Relaxed crystal structures

CaTiN2 (I-42d), relaxed in r2SCAN+rVV10:
{"group": "I-42d", "cell": {"a": 5.396, "c": 7.752}, "sites": [["Ti", "4a", 0, 0, 0], ["Ca", "4b", 0, 0, 0.5], ["N", "8d", 0.1787, 0.25, 0.125]]}

Ca2BeWN4 (I-4), relaxed in r2SCAN+rVV10:
{"group": "I-4", "cell": {"a": 5.289, "c": 7.41}, "sites": [["W", "2a", 0, 0, 0], ["Be", "2c", 0, 0.5, 0.25], ["Ca", "2b", 0, 0, 0.5], ["Ca", "2d", 0, 0.5, 0.75], ["N", "8g", 0.1619, 0.2511, 0.1342]]}

Ca2BeMoN4 (I-4), relaxed in r2SCAN+rVV10:
{"group": "I-4", "cell": {"a": 5.3, "c": 7.296}, "sites": [["Mo", "2a", 0, 0, 0], ["Be", "2c", 0, 0.5, 0.25], ["Ca", "2b", 0, 0, 0.5], ["Ca", "2d", 0, 0.5, 0.75], ["N", "8g", 0.1615, 0.2501, 0.1351]]}

Ca2BeWN4 (C2), relaxed in r2SCAN+rVV10:
{"group": "C2", "cell": {"a": 7.66, "b": 7.413, "c": 5.246, "beta": 135.97}, "sites": [["W", "2a", 0, 0, 0], ["Be", "2b", 0, 0.7474, 0.5], ["Ca", "2a", 0, 0.5231, 0], ["Ca", "2b", 0, 0.2685, 0.5], ["N", "4c", 0.2513, 0.1266, 0.0895], ["N", "4c", 0.8375, 0.8587, 0.5865]]}

Ca2BeCrN4 (I-4), relaxed in r2SCAN+rVV10:
{"group": "I-4", "cell": {"a": 5.226, "c": 6.908}, "sites": [["Cr", "2a", 0, 0, 0], ["Be", "2c", 0, 0.5, 0.25], ["Ca", "2b", 0, 0, 0.5], ["Ca", "2d", 0, 0.5, 0.75], ["N", "8g", 0.1468, 0.2399, 0.1332]]}

Ca2BeReN4 (I-4), relaxed in r2SCAN+rVV10:
{"group": "I-4", "cell": {"a": 5.401, "c": 6.854}, "sites": [["Re", "2a", 0, 0, 0], ["Be", "2c", 0, 0.5, 0.25], ["Ca", "2b", 0, 0, 0.5], ["Ca", "2d", 0, 0.5, 0.75], ["N", "8g", 0.1598, 0.2602, 0.1242]]}

Ca2BeOsN4 (I-4), no spin, relaxed in r2SCAN+rVV10:
{"group": "I-4", "cell": {"a": 5.469, "c": 6.541}, "sites": [["Os", "2a", 0, 0, 0], ["Be", "2c", 0, 0.5, 0.25], ["Ca", "2b", 0, 0, 0.5], ["Ca", "2d", 0, 0.5, 0.75], ["N", "8g", 0.1515, 0.2768, 0.1036]]}
